Relaxed crystal structures

SrLa2WO7 (P21/c), relaxed in r2SCAN:
{"group": "P2_1/c", "cell": {"a": 8.849, "b": 5.786, "c": 12.675, "beta": 105.13}, "sites": [["Sr", "4e", 0.011, 0.0142, 0.365], ["La", "4e", 0.2991, 0.515, 0.4173], ["La", "4e", 0.4297, 0.014, 0.6306], ["W", "4e", 0.212, 0.0382, 0.1646], ["O", "4e", 0.0009, 0.5538, 0.3353], ["O", "4e", 0.1809, 0.2441, 0.0359], ["O", "4e", 0.1941, 0.7266, 0.5748], ["O", "4e", 0.2412, 0.1584, 0.7412], ["O", "4e", 0.259, 0.6139, 0.8022], ["O", "4e", 0.4359, 0.0533, 0.178], ["O", "4e", 0.4951, 0.2411, 0.4896]]}
